Relaxed structures from a DFT study of Sn on Si's site at the coherent twin boundary on (111) in SiC (F-43m)

They can include metastable forms and reference structures, such as a clean host or a free molecule. Learned potentials proposed many of the starting structures, and made any amorphous part.

A guest at one site (C168Si167Sn), relaxed in r2SCAN:
336
Lattice="9.2414 -5.3355 0 0 10.671 0 0 0 35.2273" pbc="T T T"
C 4.621 -2.668 1.875
C 7.701 -2.668 1.875
C 0 0 1.875
C 3.08 0 1.875
C 6.161 0 1.875
C 1.54 2.668 1.875
C 4.621 2.668 1.875
C 7.701 2.668 1.875
C 0 5.336 1.875
C 3.081 5.335 1.875
C 6.161 5.335 1.875
C 1.54 8.003 1.875
Si 6.161 -3.557 2.502
Si 1.54 -0.889 2.502
Si 4.621 -0.89 2.501
Si 7.701 -0.889 2.501
Si 0 1.778 2.502
Si 3.08 1.778 2.502
Si 6.161 1.778 2.501
Si 1.54 4.446 2.501
Si 4.621 4.446 2.501
Si 7.701 4.446 2.502
Si 0 7.114 2.502
Si 3.081 7.114 2.501
C 6.161 -3.557 4.388
C 1.541 -0.89 4.388
C 4.621 -0.89 4.387
C 7.702 -0.889 4.387
C 0 1.778 4.388
C 3.081 1.778 4.388
C 6.161 1.778 4.387
C 1.54 4.446 4.387
C 4.621 4.446 4.387
C 7.701 4.446 4.388
C 0 7.114 4.388
C 3.081 7.114 4.387
Si 7.702 -4.447 5.014
Si 3.081 -1.779 5.014
Si 6.162 -1.779 5.013
Si 1.54 0.889 5.014
Si 4.621 0.888 5.013
Si 7.701 0.889 5.013
Si 0 3.557 5.014
Si 3.08 3.557 5.013
Si 6.161 3.556 5.014
Si 1.541 6.225 5.013
Si 4.621 6.224 5.013
Si 0 8.892 5.014
C 7.702 -4.447 6.9
C 3.082 -1.78 6.9
C 6.163 -1.778 6.898
C 1.541 0.889 6.9
C 4.621 0.887 6.898
C 7.701 0.89 6.898
C 0 3.558 6.9
C 3.08 3.557 6.898
C 6.16 3.556 6.9
C 1.542 6.225 6.898
C 4.621 6.223 6.898
C 0.001 8.892 6.9
Si 4.624 -2.67 7.528
Si 7.702 -2.668 7.531
Si 0.001 -0.001 7.532
Si 3.081 -0.001 7.531
Si 6.161 0 7.532
Si 1.541 2.667 7.531
Si 4.618 2.665 7.528
Si 7.702 2.667 7.531
Si 0.001 5.339 7.528
Si 3.081 5.335 7.532
Si 6.161 5.335 7.531
Si 1.541 8.003 7.531
C 4.629 -2.673 9.417
C 7.704 -2.668 9.422
C 0.001 -0.001 9.424
C 3.081 -0.003 9.422
C 6.162 -0.001 9.425
C 1.539 2.668 9.422
C 4.614 2.663 9.417
C 7.701 2.668 9.422
C 0.001 5.343 9.417
C 3.081 5.335 9.425
C 6.162 5.333 9.422
C 1.542 8.004 9.422
Si 7.702 -4.447 10.049
Si 3.091 -1.785 10.037
Si 6.165 -1.78 10.049
Si 1.541 0.888 10.049
Si 4.619 0.886 10.049
Si 7.702 0.892 10.049
Si 0.001 3.568 10.037
Si 3.078 3.555 10.049
Si 6.152 3.55 10.037
Si 1.542 6.227 10.049
Si 4.624 6.222 10.049
Si 0.001 8.892 10.049
C 7.704 -4.448 11.94
C 3.103 -1.792 11.913
C 6.169 -1.781 11.937
C 1.54 0.888 11.94
C 4.617 0.884 11.937
C 7.7 0.895 11.937
C 6.141 3.544 11.913
C 0.001 3.581 11.913
C 3.075 3.555 11.937
C 1.543 6.231 11.937
C 4.627 6.219 11.937
C 0.001 8.894 11.94
Si 1.572 -0.908 12.537
Si 0.001 1.814 12.536
Si 7.671 4.428 12.537
Si 6.165 -3.559 12.569
Si 4.63 -0.895 12.565
Si 7.703 -0.88 12.565
Si 3.079 1.776 12.569
Si 6.153 1.773 12.565
Si 4.614 4.44 12.565
Si 1.541 4.455 12.565
Si 0.001 7.117 12.569
Si 3.09 7.109 12.565
C 1.705 -0.984 14.391
C 0.001 1.966 14.391
C 7.539 4.351 14.391
C 6.17 -3.562 14.459
C 4.652 -0.9 14.457
C 7.697 -0.859 14.456
C 3.074 1.773 14.459
C 6.139 1.757 14.457
C 4.592 4.435 14.457
C 1.548 4.476 14.456
C 0.001 7.122 14.459
C 3.105 7.093 14.457
Si 4.631 -2.673 15.088
Si 7.69 -2.625 15.082
Sn 0.001 -0.001 15.091
Si 3.126 -0.012 15.082
Si 6.162 -0.001 15.088
Si 7.671 2.634 15.082
Si 1.554 2.711 15.082
Si 4.613 2.662 15.088
Si 0.001 5.345 15.088
Si 3.082 5.335 15.088
Si 6.118 5.324 15.082
Si 1.573 7.97 15.082
C 4.623 -2.669 16.979
C 7.703 -2.669 16.979
C 3.081 0 16.979
C 6.162 0 16.98
C 1.541 2.666 16.979
C 4.621 2.667 16.979
C 7.703 2.668 16.979
C 0.001 5.336 16.979
C 3.082 5.335 16.98
C 6.163 5.335 16.979
C 1.541 8.004 16.979
C 0.001 -0.001 17.184
Si 3.082 -1.779 17.609
Si 6.161 -1.779 17.611
Si 4.623 0.889 17.611
Si 7.703 0.888 17.611
Si 0.001 3.557 17.609
Si 3.083 3.557 17.611
Si 6.162 3.556 17.609
Si 1.541 6.223 17.611
Si 4.621 6.225 17.611
Si 7.686 -4.437 17.655
Si 1.558 0.898 17.655
Si 0.001 8.873 17.655
C 7.688 -4.438 19.532
C 3.081 -1.778 19.499
C 6.16 -1.779 19.5
C 1.556 0.898 19.532
C 4.623 0.891 19.5
C 7.703 0.887 19.5
C 0.001 3.556 19.499
C 3.084 3.557 19.5
C 6.163 3.557 19.499
C 1.541 6.223 19.5
C 4.621 6.226 19.5
C 0.001 8.875 19.532
Si 6.153 -3.552 20.143
Si 1.544 -0.891 20.139
Si 4.621 -0.888 20.128
Si 7.701 -0.891 20.128
Si 0.001 1.781 20.139
Si 3.09 1.783 20.143
Si 6.164 1.778 20.128
Si 1.542 4.444 20.128
Si 4.623 4.448 20.128
Si 7.7 4.445 20.139
Si 0.001 7.104 20.143
Si 3.08 7.114 20.128
C 6.156 -3.554 22.026
C 1.542 -0.89 22.024
C 4.621 -0.888 22.016
C 7.702 -0.891 22.016
C 0.001 1.78 22.024
C 3.087 1.782 22.026
C 6.163 1.779 22.016
C 1.542 4.445 22.016
C 4.623 4.447 22.016
C 7.701 4.445 22.024
C 0.001 7.107 22.026
C 3.08 7.114 22.016
Si 4.618 -2.666 22.648
Si 7.7 -2.667 22.647
Si 0.001 0 22.648
Si 3.083 0.001 22.647
Si 6.162 0 22.643
Si 1.543 2.668 22.647
Si 4.625 2.67 22.648
Si 7.703 2.666 22.647
Si 0.001 5.331 22.648
Si 3.081 5.335 22.643
Si 6.161 5.337 22.647
Si 1.541 8.001 22.647
C 4.619 -2.666 24.533
C 7.701 -2.667 24.532
C 0.001 0 24.533
C 3.082 0 24.532
C 6.162 0 24.529
C 1.542 2.668 24.532
C 4.624 2.669 24.533
C 7.702 2.667 24.532
C 0.001 5.333 24.533
C 3.081 5.336 24.529
C 6.161 5.336 24.532
C 1.541 8.003 24.532
Si 7.701 -4.446 25.163
Si 3.08 -1.778 25.164
Si 6.161 -1.778 25.163
Si 1.541 0.89 25.163
Si 4.622 0.89 25.163
Si 7.702 0.888 25.163
Si 0.001 3.556 25.164
Si 3.082 3.558 25.163
Si 6.162 3.558 25.164
Si 1.541 6.224 25.163
Si 4.621 6.225 25.163
Si 0.001 8.892 25.163
C 7.701 -4.446 27.054
C 3.08 -1.778 27.055
C 6.161 -1.778 27.054
C 1.541 0.89 27.054
C 4.621 0.89 27.054
C 7.701 0.889 27.054
C 0 3.557 27.055
C 3.081 3.557 27.054
C 6.162 3.557 27.055
C 1.541 6.225 27.054
C 4.621 6.225 27.054
C 0 8.893 27.054
Si 4.621 -2.667 27.679
Si 7.701 -2.668 27.679
Si 0 0 27.679
Si 3.081 0 27.679
Si 6.161 0 27.679
Si 1.541 2.668 27.679
Si 4.621 2.668 27.679
Si 7.702 2.668 27.679
Si 0 5.335 27.679
Si 3.081 5.336 27.679
Si 6.161 5.336 27.679
Si 1.54 8.003 27.679
C 4.621 -2.668 29.564
C 7.701 -2.668 29.565
C 0 0 29.564
C 3.081 0 29.565
C 6.161 0 29.564
C 1.54 2.668 29.565
C 4.621 2.668 29.564
C 7.701 2.668 29.565
C 0 5.336 29.564
C 3.081 5.336 29.564
C 6.161 5.336 29.565
C 1.54 8.003 29.565
Si 6.161 -3.557 30.192
Si 1.54 -0.889 30.191
Si 4.621 -0.889 30.191
Si 7.701 -0.889 30.191
Si 0 1.779 30.191
Si 3.081 1.779 30.192
Si 6.161 1.779 30.191
Si 1.54 4.446 30.191
Si 4.621 4.446 30.191
Si 7.701 4.446 30.191
Si 0 7.114 30.192
Si 3.081 7.114 30.191
C 6.161 -3.557 32.077
C 1.54 -0.889 32.077
C 4.621 -0.889 32.077
C 7.701 -0.889 32.077
C 0 1.779 32.077
C 3.08 1.779 32.077
C 6.161 1.779 32.077
C 1.54 4.446 32.077
C 4.621 4.446 32.077
C 7.701 4.446 32.077
C 0 7.114 32.077
C 3.08 7.114 32.077
Si 7.701 -4.446 32.704
Si 3.08 -1.778 32.704
Si 6.161 -1.778 32.704
Si 1.54 0.889 32.704
Si 4.621 0.889 32.704
Si 7.701 0.889 32.704
Si 0 3.557 32.704
Si 3.08 3.557 32.704
Si 6.161 3.557 32.704
Si 1.54 6.225 32.704
Si 4.621 6.225 32.704
Si 0 8.893 32.704
C 7.701 -4.446 34.59
C 3.08 -1.778 34.59
C 6.161 -1.778 34.59
C 1.54 0.889 34.59
C 4.621 0.889 34.59
C 7.701 0.889 34.59
C 0 3.557 34.59
C 3.08 3.557 34.59
C 6.161 3.557 34.59
C 1.54 6.225 34.59
C 4.621 6.225 34.59
C 0 8.893 34.59
Si 4.621 -2.668 35.216
Si 7.701 -2.668 35.216
Si 0 0 35.217
Si 3.08 0 35.216
Si 6.161 0 35.216
Si 1.54 2.668 35.216
Si 4.621 2.668 35.216
Si 7.701 2.668 35.216
Si 0 5.336 35.216
Si 3.08 5.336 35.216
Si 6.161 5.336 35.216
Si 1.54 8.003 35.216

A guest at one site (C168Si167Sn), relaxed in r2SCAN:
336
Lattice="9.2414 -5.3355 0 0 10.671 0 0 0 35.2273" pbc="T T T"
C 4.62 -2.667 1.88
C 7.702 -2.668 1.88
C 3.079 0 1.88
C 6.161 0 1.882
C 1.54 2.667 1.88
C 4.621 2.669 1.88
C 7.702 2.669 1.88
C 0 5.335 1.88
C 3.08 5.336 1.882
C 6.162 5.336 1.88
C 1.54 8.005 1.88
C 0 0 2.085
Si 6.161 -3.556 2.511
Si 4.621 -0.889 2.512
Si 7.701 -0.888 2.512
Si 3.081 1.779 2.511
Si 6.16 1.779 2.512
Si 1.54 4.448 2.512
Si 4.62 4.446 2.512
Si 0 7.114 2.511
Si 3.081 7.114 2.512
Si 1.556 -0.898 2.556
Si 0 1.798 2.556
Si 7.685 4.437 2.556
C 6.162 -3.557 4.4
C 1.555 -0.897 4.433
C 4.622 -0.89 4.402
C 7.702 -0.887 4.402
C 0 1.796 4.433
C 3.079 1.778 4.4
C 6.159 1.779 4.402
C 1.539 4.449 4.402
C 4.619 4.445 4.402
C 7.686 4.438 4.433
C 0 7.116 4.4
C 3.082 7.114 4.402
Si 7.699 -4.445 5.04
Si 3.089 -1.783 5.044
Si 6.163 -1.778 5.029
Si 1.542 0.891 5.04
Si 4.62 0.888 5.029
Si 7.7 0.891 5.029
Si 0 3.568 5.044
Si 3.079 3.558 5.029
Si 6.152 3.552 5.044
Si 1.541 6.227 5.029
Si 4.622 6.224 5.029
Si 0 8.891 5.04
C 7.7 -4.445 6.924
C 3.086 -1.781 6.926
C 6.162 -1.778 6.916
C 1.541 0.891 6.924
C 4.62 0.889 6.916
C 7.701 0.891 6.916
C 0 3.564 6.926
C 3.079 3.557 6.916
C 6.155 3.554 6.926
C 1.54 6.226 6.916
C 4.621 6.224 6.916
C 0 8.892 6.924
Si 6.161 0.001 7.548
Si 3.08 5.336 7.548
Si 4.624 -2.669 7.553
Si 7.701 -2.665 7.553
Si 0 0.001 7.553
Si 3.082 -0.001 7.553
Si 1.54 2.67 7.553
Si 4.617 2.666 7.553
Si 7.699 2.668 7.553
Si 0 5.34 7.553
Si 6.159 5.335 7.553
Si 1.542 8.003 7.553
C 4.622 -2.668 9.444
C 7.701 -2.666 9.443
C 0 0.001 9.443
C 3.081 0 9.443
C 6.161 0.001 9.441
C 1.54 2.669 9.443
C 4.618 2.667 9.444
C 7.7 2.668 9.443
C 0 5.338 9.444
C 3.08 5.336 9.441
C 6.16 5.336 9.443
C 1.541 8.004 9.443
Si 7.701 -4.446 10.068
Si 3.081 -1.779 10.068
Si 6.161 -1.778 10.068
Si 1.54 0.89 10.068
Si 4.62 0.889 10.068
Si 7.7 0.89 10.068
Si 0 3.559 10.068
Si 3.08 3.558 10.068
Si 6.159 3.557 10.068
Si 1.54 6.226 10.068
Si 4.62 6.225 10.068
Si 0 8.893 10.068
C 7.701 -4.446 11.953
C 3.08 -1.778 11.953
C 6.161 -1.778 11.953
C 1.54 0.89 11.953
C 4.62 0.89 11.953
C 7.7 0.89 11.953
C 0 3.558 11.953
C 3.08 3.558 11.953
C 6.16 3.557 11.953
C 1.54 6.225 11.953
C 4.62 6.225 11.953
C 0 8.893 11.953
Si 6.16 -3.556 12.58
Si 1.54 -0.889 12.58
Si 4.62 -0.889 12.58
Si 7.701 -0.889 12.58
Si 0 1.779 12.58
Si 3.08 1.779 12.58
Si 6.16 1.779 12.58
Si 1.54 4.447 12.58
Si 4.62 4.447 12.58
Si 7.701 4.447 12.58
Si 0 7.114 12.58
Si 3.08 7.115 12.58
C 6.16 -3.557 14.466
C 1.54 -0.889 14.466
C 4.62 -0.889 14.466
C 7.701 -0.889 14.466
C 0 1.779 14.466
C 3.08 1.779 14.466
C 6.16 1.779 14.466
C 1.54 4.447 14.466
C 4.62 4.447 14.466
C 7.701 4.447 14.466
C 0 7.114 14.466
C 3.08 7.115 14.466
Si 4.62 -2.667 15.093
Si 7.701 -2.667 15.093
Si 0 0 15.092
Si 3.08 0 15.093
Si 6.16 0 15.093
Si 1.54 2.668 15.093
Si 4.62 2.668 15.093
Si 7.701 2.668 15.093
Si 0 5.336 15.093
Si 3.08 5.336 15.093
Si 6.16 5.336 15.093
Si 1.54 8.004 15.093
C 4.62 -2.667 16.979
C 7.701 -2.667 16.978
C 0 0 16.978
C 3.08 0 16.978
C 6.16 0 16.979
C 1.54 2.668 16.978
C 4.62 2.668 16.979
C 7.701 2.668 16.978
C 0 5.336 16.979
C 3.08 5.336 16.979
C 6.16 5.336 16.978
C 1.54 8.004 16.978
Si 7.701 -4.446 17.605
Si 3.08 -1.778 17.605
Si 6.16 -1.778 17.605
Si 1.54 0.89 17.605
Si 4.62 0.89 17.605
Si 7.701 0.89 17.605
Si 0 3.557 17.605
Si 3.08 3.557 17.605
Si 6.16 3.557 17.605
Si 1.54 6.225 17.605
Si 4.62 6.225 17.605
Si 0 8.893 17.605
C 7.701 -4.446 19.491
C 3.08 -1.778 19.491
C 6.161 -1.778 19.491
C 1.54 0.89 19.491
C 4.62 0.89 19.491
C 7.701 0.89 19.491
C 0 3.557 19.491
C 3.08 3.557 19.491
C 6.161 3.557 19.491
C 1.54 6.225 19.491
C 4.62 6.225 19.491
C 0 8.893 19.491
Si 6.161 -3.557 20.117
Si 1.54 -0.889 20.118
Si 4.62 -0.889 20.118
Si 7.701 -0.889 20.118
Si 0 1.779 20.118
Si 3.08 1.779 20.117
Si 6.161 1.779 20.118
Si 1.54 4.447 20.118
Si 4.62 4.447 20.118
Si 7.701 4.447 20.118
Si 0 7.114 20.117
Si 3.08 7.114 20.118
C 6.161 -3.557 22.003
C 1.54 -0.889 22.004
C 4.62 -0.889 22.004
C 7.701 -0.889 22.004
C 0 1.779 22.004
C 3.08 1.779 22.003
C 6.161 1.779 22.004
C 1.54 4.447 22.004
C 4.62 4.447 22.004
C 7.701 4.447 22.004
C 0 7.114 22.003
C 3.08 7.114 22.004
Si 4.62 -2.668 22.63
Si 7.701 -2.668 22.63
Si 0 0 22.63
Si 3.08 0 22.63
Si 6.161 0 22.63
Si 1.54 2.668 22.63
Si 4.62 2.668 22.63
Si 7.701 2.668 22.63
Si 0 5.336 22.63
Si 3.08 5.336 22.63
Si 6.161 5.336 22.63
Si 1.54 8.003 22.63
C 4.62 -2.667 24.515
C 7.701 -2.668 24.515
C 0 0 24.515
C 3.08 0.001 24.515
C 6.161 0 24.515
C 1.54 2.668 24.515
C 4.621 2.668 24.515
C 7.701 2.668 24.515
C 0 5.336 24.515
C 3.08 5.336 24.515
C 6.161 5.336 24.515
C 1.54 8.003 24.515
Si 7.701 -4.446 25.146
Si 3.08 -1.778 25.145
Si 6.161 -1.778 25.147
Si 1.54 0.889 25.146
Si 4.621 0.889 25.147
Si 7.701 0.889 25.147
Si 0 3.556 25.145
Si 3.08 3.557 25.147
Si 6.161 3.558 25.145
Si 1.54 6.225 25.147
Si 4.62 6.225 25.147
Si 0 8.893 25.146
C 7.701 -4.446 27.038
C 3.079 -1.777 27.035
C 6.16 -1.778 27.038
C 1.54 0.889 27.038
C 4.621 0.89 27.038
C 7.701 0.889 27.038
C 0 3.555 27.035
C 3.081 3.557 27.038
C 6.163 3.558 27.035
C 1.54 6.224 27.038
C 4.62 6.225 27.038
C 0 8.893 27.038
Si 4.618 -2.666 27.66
Si 7.701 -2.668 27.662
Si 0 0 27.663
Si 3.08 0 27.662
Si 6.161 0 27.665
Si 1.54 2.668 27.662
Si 4.624 2.67 27.66
Si 7.701 2.668 27.662
Si 0 5.332 27.66
Si 3.08 5.336 27.665
Si 6.161 5.336 27.662
Si 1.54 8.004 27.662
C 4.614 -2.663 29.543
C 7.7 -2.669 29.548
C 0 0 29.55
C 3.08 0.002 29.548
C 1.541 2.667 29.548
C 4.628 2.672 29.543
C 7.703 2.668 29.548
C 0 5.327 29.543
C 6.161 5.337 29.548
C 1.539 8.003 29.548
C 6.161 0 29.552
C 3.081 5.336 29.552
Si 6.151 -3.551 30.166
Si 1.54 -0.889 30.177
Si 4.618 -0.887 30.178
Si 7.701 -0.892 30.178
Si 0 1.778 30.177
Si 3.09 1.784 30.166
Si 6.164 1.78 30.178
Si 1.541 4.443 30.178
Si 4.623 4.449 30.178
Si 7.702 4.447 30.177
Si 0 7.103 30.166
Si 3.077 7.116 30.178
C 6.14 -3.544 32.041
C 3.102 1.791 32.041
C 0 7.09 32.041
C 1.538 -0.888 32.068
C 4.616 -0.884 32.066
C 7.699 -0.896 32.066
C 0 1.777 32.068
C 6.168 1.781 32.066
C 1.542 4.44 32.066
C 7.703 4.448 32.068
C 4.626 4.452 32.066
C 3.074 7.116 32.066
Si 7.67 -4.428 32.665
Si 3.078 -1.776 32.697
Si 6.152 -1.774 32.693
Si 1.571 0.908 32.665
Si 4.629 0.895 32.693
Si 7.702 0.88 32.693
Si 0 3.554 32.697
Si 3.089 3.562 32.693
Si 6.164 3.559 32.697
Si 1.54 6.215 32.693
Si 4.613 6.23 32.693
Si 0 8.857 32.665
C 7.538 -4.352 34.519
C 1.704 0.984 34.519
C 0 8.704 34.519
C 3.073 -1.774 34.588
C 6.137 -1.758 34.585
C 4.65 0.9 34.585
C 7.695 0.859 34.585
C 0 3.549 34.588
C 3.104 3.578 34.585
C 6.169 3.562 34.588
C 1.546 6.194 34.585
C 4.591 6.235 34.585
Si 4.612 -2.662 35.217
Si 7.67 -2.635 35.211
Sn 0 0 35.22
Si 3.125 0.011 35.211
Si 6.161 0 35.216
Si 7.689 2.624 35.211
Si 1.572 2.701 35.211
Si 4.63 2.673 35.217
Si 0 5.326 35.217
Si 3.081 5.336 35.216
Si 6.117 5.347 35.211
Si 1.553 7.96 35.211
